Relaxed structures from a DFT study of the intrinsic stacking fault on (111) in a random zinc-blende Ga0.5Al0.5As alloy

They can include metastable forms and reference structures, such as a clean host or a free molecule. Learned potentials proposed many of the starting structures, and made any amorphous part.

The alloy (36 Al, 72 As and 36 Ga atoms), relaxed in r2SCAN:
144
Lattice="12.0372 -6.9497 0 0 13.8994 0 0 -2.3166 19.6873" pbc="T T T"
Al 10.033 -5.793 0.406
Ga 4.011 -2.317 0.404
Al 8.026 -2.313 0.402
Ga 2.003 1.156 0.406
Al 6.02 1.162 0.407
Al 10.029 1.154 0.408
Ga 0.001 4.63 0.404
Al 4.014 4.636 0.405
Ga 8.025 4.636 0.405
Ga 2.007 8.104 0.407
Al 6.019 8.107 0.405
Ga 0.001 11.583 0.405
As 10.032 -5.79 2.862
As 4.013 -2.317 2.865
As 8.024 -2.315 2.859
As 2.005 1.16 2.863
As 6.017 1.159 2.863
As 10.029 1.159 2.862
As 0.001 4.636 2.863
As 4.013 4.637 2.861
As 8.025 4.634 2.864
As 12.036 4.634 2.864
As 2.007 8.11 2.865
As 6.021 8.11 2.86
Ga 8.028 -4.631 3.682
Ga 12.036 -4.627 3.68
Al 2.006 -1.159 3.679
Al 6.02 -1.158 3.681
Ga 10.03 -1.163 3.682
Ga 4.009 2.322 3.68
Al 8.022 2.315 3.68
Al 12.034 2.314 3.679
Ga 2.008 5.792 3.681
Ga 6.019 5.795 3.684
Al 10.028 5.794 3.68
Al 4.018 9.264 3.68
As 8.026 -4.635 6.138
As 2.005 -1.159 6.138
As 6.016 -1.162 6.138
As 10.033 -1.16 6.139
As 0 2.315 6.138
As 4.011 2.314 6.139
As 8.023 2.314 6.137
As 2.005 5.794 6.139
As 6.021 5.787 6.141
As 10.03 5.788 6.138
As 0.002 9.266 6.137
As 4.012 9.268 6.137
Al 12.033 -6.951 6.958
Ga 6.023 -3.479 6.959
Ga 10.029 -3.476 6.953
Al 4.013 -0.002 6.958
Ga 8.025 -0.006 6.955
Al 12.035 0.002 6.957
Al 2.005 3.478 6.952
Al 6.018 3.469 6.958
Ga 10.028 3.47 6.959
Ga 4.018 6.952 6.953
Ga 8.024 6.951 6.956
Al 2.005 10.425 6.96
As 6.019 -3.474 9.414
As 10.031 -3.474 9.411
As 0 0 9.414
As 4.01 0.002 9.414
As 8.025 -0.001 9.412
As 2.007 3.478 9.41
As 6.016 3.476 9.414
As 10.031 3.476 9.416
As 4.013 6.95 9.413
As 8.025 6.946 9.413
As 0.002 6.953 9.413
As 2.007 10.427 9.415
Ga 10.026 -5.79 10.236
Al 4.012 -2.314 10.24
Ga 8.026 -2.316 10.235
Ga 12.034 -2.314 10.236
Al 2.003 1.164 10.241
Ga 6.022 1.158 10.24
Ga 10.028 1.157 10.237
Al 4.013 4.635 10.24
Al 8.023 4.628 10.238
Al 2.01 8.112 10.24
Ga 6.023 8.108 10.234
Al -0.001 11.581 10.24
As 10.028 -5.792 12.705
As 4.011 -2.317 12.704
As 8.023 -2.313 12.703
As 2.004 1.159 12.705
As 6.016 1.159 12.707
As 10.034 1.159 12.705
As 0.001 4.635 12.704
As 4.013 4.634 12.705
As 8.028 4.633 12.705
As 2.01 8.107 12.705
As 6.022 8.109 12.704
As 0 11.578 12.705
Al 12.035 -6.952 13.528
Al 6.016 -3.472 13.529
Al 10.031 -3.473 13.523
Al 4.006 -0.002 13.531
Ga 8.027 0.007 13.529
Al 2.006 3.475 13.529
Ga 6.023 3.478 13.533
Ga 10.03 3.471 13.536
Ga 8.025 6.947 13.534
Al 0.003 6.95 13.529
Ga 4.019 6.951 13.535
Ga 2.008 10.419 13.538
As 6.019 -3.469 15.994
As 10.032 -3.473 15.992
As -0.001 -0.003 15.994
As 4.008 0 15.999
As 8.027 0.001 15.997
As 2.003 3.473 15.995
As 6.015 3.477 15.999
As 10.035 3.471 16.001
As 0.001 6.946 15.998
As 4.014 6.95 16
As 8.027 6.952 16.002
As 2.007 10.422 16.002
Ga 10.038 -5.787 16.819
Ga 4.009 -2.317 16.822
Al 8.027 -2.316 16.814
Ga 1.998 1.157 16.824
Al 6.019 1.16 16.812
Ga 10.034 1.156 16.822
Ga 0.001 4.629 16.825
Al 4.005 4.633 16.814
Al 8.026 4.629 16.81
Ga 2.006 8.105 16.821
Al 6.017 8.116 16.814
Al 0.003 11.581 16.817
As 10.03 -5.793 19.275
As 4.013 -2.315 19.278
As 8.024 -2.315 19.271
As 2.008 1.156 19.279
As 6.018 1.159 19.27
As 10.032 1.156 19.279
As 0 4.632 19.278
As 4.014 4.633 19.272
As 8.026 4.636 19.269
As 2.006 8.105 19.277
As 6.021 8.107 19.272
As 0 11.581 19.273

The alloy (36 Al, 72 As and 36 Ga atoms), relaxed in r2SCAN:
144
Lattice="12.0372 -6.9497 0 0 13.8994 0 2.0062 1.1583 19.6872" pbc="T T T"
Al 8.026 -2.313 0.402
Ga 12.039 -2.319 0.404
Ga 2.003 1.156 0.407
Al 6.021 1.163 0.407
Al 10.029 1.154 0.407
Al 4.014 4.637 0.405
Ga 8.025 4.637 0.405
Ga 12.039 4.634 0.405
Ga 2.007 8.104 0.407
Al 6.019 8.108 0.405
Al 10.034 8.107 0.406
Ga 4.012 11.583 0.404
As 8.023 -2.317 2.859
As 12.037 -2.317 2.863
As 2.003 1.157 2.864
As 6.016 1.156 2.863
As 10.028 1.157 2.862
As 4.012 4.634 2.862
As 8.023 4.631 2.864
As 12.034 4.631 2.864
As 2.006 8.107 2.865
As 6.02 8.107 2.86
As 10.031 8.107 2.862
As 4.012 11.58 2.865
Ga 12.034 -4.629 3.68
Al 6.019 -1.16 3.681
Ga 10.029 -1.164 3.682
Ga 4.008 2.319 3.68
Al 8.021 2.313 3.68
Al 12.033 2.312 3.679
Ga 2.007 5.79 3.681
Ga 6.018 5.793 3.683
Al 10.027 5.792 3.68
Al 4.016 9.261 3.68
Ga 8.027 9.266 3.683
Al 2.005 12.738 3.679
As 12.039 -4.631 6.138
As 6.018 -1.159 6.138
As 10.034 -1.158 6.138
As 4.013 2.317 6.139
As 8.025 2.316 6.136
As 12.041 2.319 6.137
As 2.007 5.796 6.139
As 6.023 5.79 6.14
As 10.031 5.791 6.138
As 4.013 9.27 6.137
As 8.028 9.266 6.138
As 2.007 12.743 6.139
Ga 10.03 -3.474 6.953
Al 4.015 0.001 6.957
Ga 8.026 -0.004 6.956
Al 12.037 0.004 6.956
Al 2.006 3.48 6.953
Al 6.02 3.471 6.958
Ga 10.029 3.472 6.959
Ga 4.019 6.954 6.954
Ga 8.025 6.953 6.956
Al 12.034 6.951 6.958
Al 2.006 10.427 6.962
Ga 6.024 10.422 6.958
As 10.03 -3.476 9.411
As 4.008 0.001 9.413
As 8.025 -0.004 9.412
As 12.039 0 9.412
As 2.005 3.476 9.411
As 6.016 3.475 9.413
As 10.031 3.475 9.416
As 4.013 6.949 9.413
As 8.025 6.945 9.413
As 12.037 6.95 9.414
As 2.006 10.428 9.417
As 6.018 10.426 9.414
Ga 8.026 -2.322 10.236
Ga 12.031 -2.317 10.238
Al 2.002 1.161 10.242
Ga 6.018 1.155 10.237
Ga 10.029 1.156 10.236
Al 4.011 4.633 10.239
Al 8.024 4.627 10.239
Al 12.034 4.635 10.24
Al 2.008 8.111 10.239
Ga 6.024 8.11 10.233
Ga 10.027 8.11 10.237
Al 4.015 11.586 10.241
As 8.027 -2.317 12.703
As 12.035 -2.317 12.706
As 2.006 1.155 12.706
As 6.016 1.159 12.705
As 10.029 1.161 12.704
As 4.01 4.633 12.703
As 8.024 4.632 12.705
As 12.039 4.632 12.706
As 2.009 8.111 12.704
As 6.02 8.108 12.703
As 10.034 8.108 12.705
As 4.015 11.581 12.706
Ga 10.03 -3.477 13.533
Ga 4.015 -0.004 13.534
Al 8.021 0.002 13.526
Al 12.038 0.003 13.524
Al 2.004 3.473 13.529
Al 6.014 3.475 13.531
Ga 10.033 3.481 13.536
Al 4.011 6.949 13.528
Ga 12.037 6.946 13.536
Ga 8.028 6.953 13.53
Al 2.008 10.426 13.535
Ga 6.024 10.424 13.532
As 10.033 -3.472 16.001
As 4.014 -0.002 16
As 8.024 0.006 15.993
As 12.038 0.002 15.993
As 2.006 3.473 15.995
As 6.014 3.474 15.999
As 10.033 3.476 16.001
As 4.011 6.948 15.995
As 12.04 6.948 16
As 8.022 6.953 15.997
As 2.008 10.422 16.002
As 6.02 10.424 15.998
Al 8.022 -2.308 16.812
Ga 12.044 -2.312 16.819
Al 2.01 1.157 16.816
Ga 6.014 1.157 16.823
Al 10.033 1.158 16.815
Ga 4.005 4.632 16.824
Al 8.024 4.636 16.811
Ga 12.041 4.633 16.823
Ga 2.008 8.103 16.824
Al 6.012 8.108 16.814
Al 10.032 8.105 16.81
Ga 4.014 11.581 16.821
As 8.028 -2.317 19.271
As 12.037 -2.318 19.275
As 2.006 1.157 19.273
As 6.019 1.161 19.278
As 10.03 1.161 19.272
As 4.015 4.632 19.279
As 8.024 4.635 19.269
As 12.039 4.632 19.279
As 2.007 8.108 19.278
As 6.021 8.109 19.272
As 10.032 8.112 19.269
As 4.014 11.581 19.277

The alloy (36 Al, 72 As and 36 Ga atoms), relaxed in r2SCAN:
144
Lattice="12.0372 -6.9497 0 0 13.8994 0 -2.0062 1.1583 19.6874" pbc="T T T"
Al 10.033 -5.792 0.406
Ga 4.011 -2.316 0.404
Al 8.026 -2.313 0.402
Ga 2.003 1.156 0.406
Al 6.02 1.163 0.407
Al 10.029 1.154 0.407
Ga 0.001 4.631 0.404
Al 4.014 4.637 0.405
Ga 8.025 4.637 0.406
Ga 2.007 8.104 0.407
Al 6.018 8.108 0.405
Ga 0.001 11.584 0.405
As 10.034 -5.792 2.862
As 8.026 -2.318 2.859
As 2.006 1.157 2.863
As 6.019 1.156 2.863
As 10.031 1.157 2.862
As 0.002 4.633 2.863
As 4.014 4.634 2.861
As 8.027 4.631 2.864
As 2.009 8.107 2.865
As 6.023 8.107 2.86
As 0 11.581 2.864
As 4.015 11.58 2.865
Ga 8.029 -4.633 3.682
Al 6.021 -1.16 3.681
Ga 10.031 -1.164 3.682
Ga -0.001 2.32 3.68
Ga 4.01 2.319 3.68
Al 8.024 2.313 3.681
Ga 2.009 5.79 3.681
Ga 6.02 5.793 3.683
Al 10.029 5.792 3.68
Al -0.002 9.262 3.679
Al 4.019 9.261 3.68
Al 2.007 12.738 3.679
As 8.025 -4.633 6.138
As 2.004 -1.157 6.138
As 6.015 -1.159 6.138
As 10.031 -1.158 6.138
As -0.001 2.318 6.138
As 4.01 2.317 6.139
As 8.022 2.317 6.137
As 2.004 5.796 6.139
As 6.02 5.79 6.14
As 10.028 5.791 6.138
As 0 9.268 6.137
As 4.01 9.27 6.137
Ga 6.022 -3.477 6.958
Ga 10.028 -3.474 6.953
Al 4.012 0 6.958
Ga 8.024 -0.003 6.955
Al 2.004 3.48 6.952
Al 6.017 3.471 6.958
Ga 10.027 3.473 6.959
Al -0.003 6.953 6.956
Ga 4.017 6.954 6.954
Ga 8.023 6.953 6.956
Al 2.004 10.427 6.961
Al -0.006 13.901 6.958
As 6.019 -3.475 9.414
As 10.032 -3.476 9.411
As 0.001 -0.001 9.413
As 4.009 0 9.414
As 8.026 -0.003 9.412
As 2.008 3.477 9.411
As 6.016 3.475 9.413
As 10.032 3.477 9.416
As 4.014 6.949 9.413
As 8.025 6.946 9.413
As 0.005 6.951 9.412
As 2.008 10.427 9.416
Al 4.014 -2.316 10.241
Ga 8.025 -2.321 10.235
Al 2.002 1.162 10.242
Ga 6.02 1.157 10.238
Ga 10.031 1.155 10.234
Ga -0.002 4.634 10.236
Al 4.014 4.634 10.241
Al 8.021 4.628 10.239
Al 2.011 8.111 10.24
Ga 6.023 8.109 10.234
Ga 10.029 8.107 10.237
Al 0.002 11.584 10.24
As 4.015 -2.317 12.706
As 8.022 -2.317 12.703
As 2.003 1.16 12.705
As 6.016 1.161 12.706
As 10.032 1.16 12.703
As -0.001 4.633 12.703
As 4.01 4.634 12.706
As 8.027 4.632 12.705
As 2.009 8.109 12.705
As 6.023 8.108 12.704
As 10.031 8.105 12.704
As 0.001 11.58 12.706
Al 10.029 -3.475 13.524
Al 4.007 0.002 13.53
Al 8.025 0.002 13.522
Al 2.002 3.474 13.532
Ga 6.02 3.481 13.535
Al 10.032 3.475 13.533
Al 0 6.95 13.525
Ga 8.025 6.946 13.533
Ga 4.018 6.953 13.534
Ga 2.01 10.425 13.538
Ga 6.02 10.422 13.535
Ga 0 13.894 13.534
As 6.021 -3.473 16.002
As 10.031 -3.478 15.992
As 4.012 0.007 15.995
As 8.025 0.002 15.992
As 2.001 3.476 15.999
As 6.02 3.476 16.001
As 10.032 3.471 16.001
As -0.003 6.947 15.993
As 8.029 6.947 15.999
As 4.01 6.953 15.999
As 2.006 10.425 16.002
As 0 13.897 16
Al 10.034 -5.792 16.816
Al 4.01 -2.308 16.813
Ga 8.032 -2.312 16.818
Ga 2.001 1.158 16.822
Al 6.02 1.159 16.815
Ga 10.032 1.153 16.824
Ga -0.008 4.633 16.824
Al 4.011 4.636 16.812
Ga 8.028 4.632 16.822
Al 1.998 8.107 16.813
Al 6.021 8.105 16.811
Ga -0.001 11.581 16.822
As 4.015 -2.317 19.272
As 8.024 -2.318 19.275
As 2.006 1.161 19.278
As 6.017 1.161 19.272
As 10.031 1.158 19.278
As 0.001 4.632 19.279
As 4.011 4.635 19.27
As 8.025 4.632 19.279
As 2.007 8.109 19.272
As 6.019 8.112 19.269
As 10.03 8.107 19.273
As 0 11.581 19.278

The alloy (36 Al, 72 As and 36 Ga atoms), relaxed in r2SCAN:
144
Lattice="12.0372 -6.9497 0 0 13.8994 0 2.0062 1.1583 19.687" pbc="T T T"
Al 8.025 -2.315 0.403
Ga 12.041 -2.318 0.409
Ga 2.004 1.156 0.413
Al 6.021 1.162 0.407
Al 10.029 1.155 0.406
Al 4.015 4.636 0.404
Ga 8.025 4.636 0.409
Ga 12.038 4.635 0.412
Ga 2.006 8.105 0.414
Al 6.017 8.106 0.405
Al 10.034 8.106 0.407
Ga 4.009 11.582 0.408
As 8.024 -2.317 2.86
As 12.039 -2.315 2.867
As 2.005 1.159 2.869
As 6.018 1.157 2.864
As 10.029 1.157 2.862
As 4.014 4.635 2.862
As 8.025 4.632 2.867
As 12.036 4.633 2.869
As 2.007 8.108 2.871
As 6.021 8.108 2.861
As 10.032 8.109 2.863
As 4.014 11.581 2.868
Ga 12.035 -4.629 3.683
Al 6.021 -1.159 3.683
Ga 10.029 -1.163 3.684
Ga 4.011 2.321 3.683
Al 8.023 2.313 3.682
Al 12.033 2.313 3.682
Ga 2.009 5.79 3.685
Ga 6.019 5.794 3.685
Al 10.027 5.794 3.682
Al 4.019 9.262 3.683
Ga 8.028 9.267 3.684
Al 2.006 12.74 3.683
As 12.036 -4.632 6.141
As 6.015 -1.161 6.14
As 10.031 -1.16 6.141
As 4.01 2.315 6.142
As 8.022 2.314 6.138
As 12.036 2.316 6.14
As 2.004 5.794 6.143
As 6.019 5.788 6.141
As 10.028 5.79 6.139
As 4.009 9.269 6.139
As 8.024 9.265 6.139
As 2.004 12.741 6.142
Ga 10.027 -3.475 6.956
Al 4.012 -0.001 6.96
Ga 8.024 -0.005 6.958
Al 12.034 0.003 6.96
Al 2.004 3.478 6.956
Al 6.018 3.47 6.959
Ga 10.026 3.472 6.961
Ga 4.017 6.953 6.955
Ga 8.022 6.952 6.957
Al 12.03 6.95 6.959
Al 2.003 10.426 6.962
Ga 6.022 10.421 6.961
As 10.033 -3.474 9.414
As 4.012 0.002 9.417
As 8.028 -0.003 9.415
As 12.041 0.002 9.417
As 2.009 3.478 9.416
As 6.018 3.475 9.415
As 10.033 3.476 9.418
As 8.026 6.947 9.414
As 4.014 6.951 9.415
As 12.039 6.954 9.415
As 2.006 10.429 9.418
As 6.019 10.427 9.417
Ga 8.027 -2.32 10.232
Ga 12.036 -2.315 10.234
Al 2.005 1.162 10.238
Ga 6.024 1.157 10.235
Ga 10.03 1.157 10.234
Al 4.015 4.635 10.236
Al 8.024 4.628 10.232
Al 12.037 4.638 10.235
Al 2.011 8.113 10.237
Ga 6.023 8.11 10.229
Ga 10.026 8.11 10.233
Al 4.012 11.585 10.237
As 8.023 -2.318 12.691
As 12.04 -2.316 12.693
As 2.008 1.16 12.693
As 6.018 1.154 12.693
As 10.033 1.158 12.692
As 4.011 4.633 12.691
As 8.025 4.633 12.689
As 12.034 4.633 12.691
As 2.004 8.109 12.692
As 6.016 8.107 12.688
As 10.032 8.108 12.691
As 4.012 11.584 12.692
Al 12.039 -4.633 13.516
Al 6.017 -1.162 13.519
Al 10.031 -1.162 13.511
Al 4.018 2.319 13.517
Ga 8.023 2.315 13.513
Al 12.038 2.321 13.519
Al 2.01 5.795 13.516
Ga 6.019 5.791 13.516
Ga 10.029 5.792 13.517
Ga 4.011 9.268 13.517
Ga 8.022 9.262 13.509
Ga 2.003 12.738 13.519
As 12.041 -4.631 15.981
As 6.018 -1.16 15.985
As 10.032 -1.161 15.979
As 4.016 2.318 15.982
As 8.025 2.31 15.982
As 12.037 2.317 15.983
As 2.008 5.794 15.983
As 6.017 5.792 15.982
As 10.032 5.791 15.983
As 4.011 9.267 15.984
As 8.023 9.264 15.979
As 2.005 12.745 15.986
Al 8.025 -2.318 16.807
Ga 12.043 -2.313 16.815
Al 2.011 1.163 16.81
Ga 6.016 1.157 16.814
Al 10.034 1.154 16.807
Ga 4.011 4.632 16.814
Al 8.024 4.628 16.8
Ga 12.041 4.633 16.811
Ga 2.008 8.11 16.814
Al 6.016 8.109 16.804
Al 10.034 8.11 16.803
Ga 4.007 11.583 16.811
As 8.025 -2.318 19.274
As 12.039 -2.317 19.279
As 2.008 1.158 19.276
As 6.018 1.16 19.28
As 10.03 1.159 19.273
As 4.016 4.63 19.28
As 8.025 4.634 19.269
As 12.039 4.634 19.279
As 2.008 8.109 19.279
As 6.017 8.109 19.272
As 10.031 8.111 19.27
As 4.009 11.58 19.279

The alloy (36 Al, 72 As and 36 Ga atoms), relaxed in r2SCAN:
144
Lattice="12.0372 -6.9497 0 0 13.8994 0 -2.0062 1.1583 19.6869" pbc="T T T"
Al 10.033 -5.793 0.407
Al 8.025 -2.316 0.402
Ga 2.003 1.156 0.414
Al 6.02 1.162 0.407
Al 10.03 1.155 0.407
Ga 0.002 4.631 0.409
Al 4.015 4.637 0.406
Ga 8.026 4.637 0.409
Ga 2.005 8.106 0.414
Al 6.017 8.107 0.405
Ga 0 11.585 0.411
Ga 4.008 11.583 0.408
As 10.031 -5.791 2.863
As 8.024 -2.317 2.859
As 2.004 1.159 2.869
As 6.017 1.157 2.864
As 10.029 1.157 2.863
As 0.001 4.635 2.867
As 4.012 4.635 2.863
As 8.025 4.632 2.867
As 2.006 8.108 2.87
As 6.021 8.108 2.861
As -0.003 11.583 2.869
As 4.012 11.581 2.868
Ga 8.028 -4.632 3.685
Al 6.02 -1.16 3.683
Ga 10.028 -1.163 3.684
Ga -0.003 2.321 3.684
Ga 4.01 2.321 3.683
Al 8.022 2.313 3.682
Ga 2.009 5.79 3.685
Ga 6.018 5.794 3.684
Al 10.027 5.794 3.683
Al -0.005 9.263 3.683
Al 4.018 9.262 3.682
Al 2.005 12.739 3.682
As 8.027 -4.634 6.14
As 2.007 -1.158 6.141
As 6.018 -1.161 6.14
As 10.034 -1.16 6.141
As 0.002 2.317 6.141
As 4.013 2.315 6.142
As 8.025 2.314 6.138
As 2.007 5.794 6.143
As 6.022 5.788 6.141
As 10.031 5.79 6.14
As 0.002 9.266 6.14
As 4.012 9.269 6.139
Ga 6.024 -3.479 6.961
Ga 10.029 -3.475 6.956
Al 4.015 -0.001 6.96
Ga 8.026 -0.005 6.958
Al 2.007 3.478 6.956
Al 6.02 3.47 6.959
Ga 10.028 3.472 6.962
Al -0.001 6.952 6.96
Ga 4.02 6.953 6.955
Ga 8.024 6.952 6.958
Al 2.006 10.426 6.962
Al -0.004 13.9 6.959
As 6.016 -3.473 9.417
As 10.03 -3.474 9.414
As -0.002 0.003 9.415
As 4.009 0.002 9.417
As 8.024 -0.003 9.415
As 2.006 3.478 9.416
As 6.015 3.476 9.414
As 10.03 3.476 9.419
As 8.023 6.947 9.415
As 0 6.952 9.417
As 4.011 6.951 9.414
As 2.003 10.429 9.417
Al 4.009 -2.314 10.236
Ga 8.025 -2.321 10.232
Al 2.003 1.162 10.238
Ga 6.021 1.158 10.235
Ga 10.027 1.157 10.234
Ga -0.004 4.635 10.234
Al 4.013 4.635 10.236
Al 8.021 4.628 10.233
Al 2.008 8.113 10.236
Ga 6.021 8.11 10.229
Ga 10.024 8.11 10.234
Al -0.002 11.588 10.235
As 10.033 -5.792 12.692
As 4.013 -2.315 12.691
As 8.026 -2.319 12.69
As 2.009 1.161 12.693
As 6.021 1.155 12.693
As 10.034 1.158 12.692
As 0.003 4.634 12.693
As 4.012 4.633 12.691
As 8.027 4.632 12.69
As 2.004 8.109 12.691
As 6.02 8.106 12.688
As -0.002 11.584 12.692
Al 6.022 -1.163 13.517
Al 10.031 -1.161 13.511
Al 0.003 2.317 13.516
Al 4.016 2.316 13.517
Ga 8.028 2.318 13.515
Al 2.009 5.794 13.517
Ga 6.024 5.79 13.517
Ga 10.029 5.791 13.519
Al -0.001 9.271 13.519
Ga 4.014 9.266 13.514
Ga 8.025 9.263 13.511
Ga 2.002 12.742 13.52
As 8.029 -4.633 15.98
As 6.023 -1.16 15.981
As 10.033 -1.157 15.98
As 0 2.32 15.982
As 4.014 2.311 15.982
As 8.025 2.314 15.984
As 2.005 5.792 15.982
As 6.019 5.789 15.983
As 10.031 5.796 15.985
As -0.002 9.268 15.983
As 4.01 9.263 15.981
As 2.004 12.741 15.986
Al 10.036 -5.787 16.809
Al 4.015 -2.318 16.805
Ga 8.033 -2.316 16.811
Ga 2.001 1.158 16.813
Al 6.019 1.154 16.809
Ga 10.033 1.16 16.814
Ga -0.002 4.633 16.817
Al 4.011 4.628 16.805
Ga 8.03 4.632 16.807
Al 2 8.108 16.808
Al 6.021 8.108 16.8
Ga -0.005 11.583 16.812
As 10.032 -5.792 19.276
As 4.012 -2.317 19.272
As 8.026 -2.318 19.277
As 2.005 1.16 19.279
As 6.018 1.159 19.274
As 10.032 1.158 19.278
As 0.002 4.63 19.282
As 4.013 4.634 19.271
As 8.027 4.633 19.277
As 2.004 8.11 19.275
As 6.019 8.111 19.268
As -0.004 11.581 19.279

The alloy (36 Al, 72 As and 36 Ga atoms), relaxed in r2SCAN:
144
Lattice="12.0372 -6.9497 0 0 13.8994 0 0 -2.3166 19.687" pbc="T T T"
Al 10.033 -5.793 0.406
Ga 4.009 -2.317 0.408
Al 8.025 -2.316 0.403
Ga 2.004 1.156 0.414
Al 6.02 1.161 0.407
Al 10.029 1.154 0.407
Ga 0.003 4.63 0.408
Al 4.015 4.636 0.405
Ga 8.025 4.636 0.41
Ga 2.007 8.105 0.415
Al 6.018 8.107 0.404
Ga 0.001 11.585 0.411
As 10.032 -5.791 2.863
As 4.013 -2.319 2.868
As 8.024 -2.318 2.86
As 2.005 1.158 2.869
As 6.017 1.155 2.864
As 10.029 1.156 2.863
As 0.001 4.634 2.866
As 4.013 4.634 2.862
As 8.025 4.631 2.868
As 12.035 4.632 2.869
As 2.007 8.107 2.871
As 6.021 8.108 2.86
Ga 8.028 -4.633 3.684
Ga 12.034 -4.629 3.683
Al 2.006 -1.161 3.682
Al 6.021 -1.16 3.684
Ga 10.029 -1.164 3.685
Ga 4.011 2.32 3.683
Al 8.022 2.313 3.682
Al 12.032 2.312 3.683
Ga 2.009 5.789 3.685
Ga 6.018 5.794 3.685
Al 10.027 5.794 3.683
Al 4.019 9.261 3.682
As 8.026 -4.632 6.139
As 2.005 -1.155 6.142
As 6.016 -1.158 6.14
As 10.033 -1.157 6.141
As 0 2.32 6.141
As 4.011 2.318 6.142
As 8.023 2.317 6.138
As 2.005 5.797 6.143
As 6.021 5.791 6.141
As 10.029 5.793 6.14
As 0.001 9.269 6.14
As 4.011 9.272 6.139
Al 12.032 -6.947 6.959
Ga 6.023 -3.477 6.961
Ga 10.028 -3.474 6.956
Al 4.014 0.001 6.96
Ga 8.025 -0.003 6.958
Al 12.035 0.005 6.961
Al 2.005 3.48 6.956
Al 6.019 3.472 6.958
Ga 10.027 3.474 6.961
Ga 4.018 6.955 6.955
Ga 8.023 6.954 6.957
Al 2.005 10.428 6.962
As 6.018 -3.475 9.417
As 10.032 -3.476 9.414
As -0.001 0 9.415
As 4.01 -0.001 9.417
As 8.026 -0.006 9.415
As 2.007 3.475 9.415
As 6.016 3.473 9.414
As 10.032 3.474 9.419
As 0.002 6.949 9.418
As 4.013 6.948 9.415
As 8.024 6.945 9.415
As 2.005 10.426 9.417
Ga 10.025 -5.791 10.233
Al 4.011 -2.317 10.236
Ga 8.026 -2.322 10.232
Ga 12.034 -2.317 10.235
Al 2.004 1.16 10.238
Ga 6.022 1.155 10.235
Ga 10.028 1.155 10.234
Al 4.014 4.633 10.235
Al 8.022 4.626 10.232
Al 2.01 8.111 10.237
Ga 6.022 8.109 10.229
Al -0.001 11.585 10.235
As 10.032 -5.79 12.691
As 4.013 -2.315 12.691
As 8.025 -2.317 12.69
As 2.008 1.162 12.693
As 6.019 1.155 12.693
As 10.034 1.159 12.692
As 0.003 4.635 12.694
As 4.011 4.635 12.691
As 8.027 4.633 12.689
As 12.036 4.634 12.691
As 2.005 8.11 12.693
As 6.017 8.109 12.689
Ga 8.025 -4.637 13.511
Ga 2.006 -1.157 13.518
Al 6.019 -1.163 13.517
Al 10.032 -1.159 13.512
Al 0.001 2.317 13.515
Al 4.015 2.318 13.517
Ga 8.027 2.316 13.513
Al 2.009 5.796 13.518
Ga 6.021 5.793 13.514
Ga 10.029 5.795 13.516
Al 0 9.27 13.52
Ga 4.011 9.269 13.519
As 8.027 -4.634 15.98
As 2.006 -1.156 15.984
As 6.02 -1.163 15.981
As 10.032 -1.159 15.981
As 0.002 2.32 15.983
As 4.013 2.316 15.981
As 8.026 2.313 15.982
As 2.005 5.793 15.983
As 6.016 5.789 15.981
As 10.034 5.794 15.982
As -0.001 9.269 15.985
As 4.01 9.265 15.986
Ga 10.036 -5.788 16.809
Ga 4.008 -2.317 16.81
Al 8.028 -2.319 16.808
Ga 2.004 1.158 16.813
Al 6.018 1.153 16.806
Ga 10.035 1.157 16.813
Ga 0.002 4.636 16.817
Al 4.007 4.633 16.808
Al 8.027 4.633 16.799
Ga 2.002 8.108 16.815
Al 6.02 8.106 16.803
Al 0.002 11.584 16.81
As 10.032 -5.793 19.275
As 4.011 -2.315 19.278
As 8.024 -2.317 19.273
As 2.009 1.155 19.279
As 6.019 1.158 19.272
As 10.033 1.158 19.28
As 0.002 4.633 19.28
As 4.011 4.634 19.274
As 8.026 4.635 19.268
As 2.004 8.106 19.281
As 6.019 8.107 19.271
As 0.001 11.583 19.276
